Relaxed crystal structures

NiFe3O5F (P21), relaxed in r2SCAN+U:
{"group": "P2_1", "cell": {"a": 7.511, "b": 5.045, "c": 5.442, "beta": 96.07}, "sites": [["Ni", "2a", 0.1625, 0, 0.9414], ["Fe", "2a", 0.3528, 0.0073, 0.531], ["Fe", "2a", 0.634, 0.0186, 0.952], ["Fe", "2a", 0.8558, 0.0156, 0.5286], ["F", "2a", 0.9093, 0.8468, 0.9067], ["O", "2a", 0.7507, 0.2982, 0.7482], ["O", "2a", 0.5974, 0.8515, 0.6031], ["O", "2a", 0.0971, 0.1589, 0.5871], ["O", "2a", 0.2542, 0.6949, 0.7534], ["O", "2a", 0.4019, 0.1704, 0.9007]]}

NiFe3O5F (C2), relaxed in r2SCAN+U:
{"group": "C2", "cell": {"a": 8.818, "b": 5.034, "c": 9.77, "beta": 108.65}, "sites": [["Ni", "4c", 0.1914, 0.5, 0.1083], ["Fe", "4c", 0.046, 0.0323, 0.1673], ["Fe", "4c", 0.4472, 0.0215, 0.344], ["Fe", "4c", 0.3004, 0.5223, 0.4076], ["F", "4c", 0.1546, 0.8415, -0.0058], ["O", "2a", 0, 0.2796, 0], ["O", "4c", 0.089, 0.6755, 0.248], ["O", "4c", 0.2467, 0.2048, 0.2563], ["O", "4c", 0.3973, 0.6731, 0.2524], ["O", "4c", 0.6525, 0.8673, 0.4983], ["O", "2b", 0, 0.8284, 0.5]]}

NiFe3O6 (P21), relaxed in r2SCAN+U:
{"group": "P2_1", "cell": {"a": 7.535, "b": 4.971, "c": 5.348, "beta": 96.03}, "sites": [["Ni", "2a", 0.1479, 0, 0.9581], ["Fe", "2a", 0.3569, 0.0023, 0.5489], ["Fe", "2a", 0.649, -0.0067, 0.9653], ["Fe", "2a", 0.8572, 0.0035, 0.5565], ["O", "2a", 0.8988, 0.861, 0.8897], ["O", "2a", 0.7513, 0.295, 0.7387], ["O", "2a", 0.5921, 0.8391, 0.5996], ["O", "2a", 0.0992, 0.1747, 0.5933], ["O", "2a", 0.2423, 0.6858, 0.7357], ["O", "2a", 0.4067, 0.1428, 0.9067]]}

Ni6Fe10O21 (P-3), relaxed in r2SCAN+U:
{"group": "P-3", "cell": {"a": 5.078, "c": 16.43}, "sites": [["Ni", "6g", 0.3428, 0.0078, 0.4257], ["Fe", "2d", "1/3", "2/3", 0.0187], ["Fe", "2c", 0, 0, 0.1183], ["Fe", "2d", "2/3", "1/3", 0.159], ["Fe", "2d", "1/3", "2/3", 0.2688], ["Fe", "2c", 0, 0, 0.2872], ["O", "6g", 0.3615, 0.3323, 0.0692], ["O", "6g", 0.3078, -0.005, 0.2086], ["O", "6g", 0.0289, 0.6879, 0.353], ["O", "1b", 0, 0, 0.5], ["O", "2d", "1/3", "2/3", 0.5005]]}

NiFe3O5F (C2), relaxed in r2SCAN+U:
{"group": "C2", "cell": {"a": 8.82, "b": 5.033, "c": 19.551, "beta": 108.7}, "sites": [["Ni", "4c", 0.0538, 0.4849, 0.0717], ["Ni", "4c", 0.4373, 0.485, 0.1806], ["Fe", "4c", 0.202, 0.0157, 0.0429], ["Fe", "4c", 0.2915, 0.0179, 0.2099], ["Fe", "4c", 0.693, 0.0071, 0.2982], ["Fe", "4c", 0.5465, 0.5079, 0.3302], ["Fe", "4c", 0.9456, 0.507, 0.4219], ["Fe", "4c", 0.8005, 0.0082, 0.4544], ["F", "4c", 0.0906, 0.8248, 0.1293], ["F", "4c", 0.4011, 0.8269, 0.1233], ["O", "2a", 0, 0.1795, 0], ["O", "4c", 0.1567, 0.6587, 0.0028], ["O", "4c", 0.2461, 0.2649, 0.1263], ["O", "4c", 0.3347, 0.661, 0.2502], ["O", "4c", 0.4922, 0.1903, 0.2547], ["O", "4c", 0.6432, 0.6585, 0.2525], ["O", "4c", 0.8984, 0.8552, 0.3759], ["O", "4c", 0.5937, 0.8526, 0.3769], ["O", "4c", 0.246, 0.8137, 0.3762], ["O", "4c", 0.1522, 0.6603, 0.4998], ["O", "2b", 0, 0.2013, 0.5]]}

NiFe3O5F (P2), relaxed in r2SCAN+U:
{"group": "P2", "cell": {"a": 8.759, "b": 5.072, "c": 9.681, "beta": 107.2}, "sites": [["Ni", "2e", 0.2121, 0.52, 0.108], ["Ni", "2e", 0.7028, 0.0446, 0.1084], ["Fe", "2e", 0.0608, 0.0231, 0.1769], ["Fe", "2e", 0.5553, 0.5099, 0.1563], ["Fe", "2e", 0.4506, 0.0181, 0.344], ["Fe", "2e", 0.9445, 0.5294, 0.3438], ["Fe", "2e", 0.3046, 0.5217, 0.4078], ["Fe", "2e", 0.8015, 0.0238, 0.4073], ["F", "2e", 0.1463, 0.8824, 0.0008], ["F", "1a", 0, 0.3197, 0], ["F", "1c", 0.5, 0.854, 0], ["O", "2e", 0.6474, 0.3874, 0.0001], ["O", "2e", 0.0956, 0.6761, 0.2489], ["O", "2e", 0.5995, 0.1797, 0.2572], ["O", "2e", 0.2527, 0.2116, 0.2524], ["O", "2e", 0.7507, 0.7217, 0.2492], ["O", "2e", 0.4081, 0.6789, 0.2513], ["O", "2e", 0.9087, 0.183, 0.2525], ["O", "2e", 0.6543, 0.8689, 0.5019], ["O", "2e", 0.1533, 0.3722, 0.4996], ["O", "1b", 0, 0.8321, 0.5], ["O", "1d", 0.5, 0.3289, 0.5]]}

NiFe3O5F (P21), relaxed in r2SCAN+U:
{"group": "P2_1", "cell": {"a": 8.748, "b": 5.072, "c": 9.684, "beta": 107.03}, "sites": [["Ni", "2a", 0.9576, 0.5457, 0.1006], ["Ni", "2a", 0.458, 0.025, 0.1156], ["Fe", "2a", 0.8225, 0.0232, 0.1674], ["Fe", "2a", 0.2962, 0.5148, 0.1663], ["Fe", "2a", 0.2012, 0.0282, 0.3497], ["Fe", "2a", 0.6954, 0.5209, 0.3382], ["Fe", "2a", 0.0522, 0.5268, 0.4068], ["Fe", "2a", 0.5542, 0.0212, 0.4085], ["F", "2a", 0.5886, 0.8737, -0.0043], ["F", "2a", 0.7454, 0.3457, -0.0007], ["O", "2a", 0.887, 0.8976, -0.0007], ["O", "2a", 0.8471, 0.68, 0.2515], ["O", "2a", 0.3504, 0.1789, 0.2563], ["O", "2a", 0.008, 0.2251, 0.2529], ["O", "2a", 0.4972, 0.7086, 0.2483], ["O", "2a", 0.1569, 0.6886, 0.2548], ["O", "2a", 0.6615, 0.1753, 0.248], ["O", "2a", 0.4046, 0.8703, 0.5027], ["O", "2a", 0.0974, 0.8723, 0.5014], ["O", "2a", 0.2501, 0.3318, 0.5021]]}
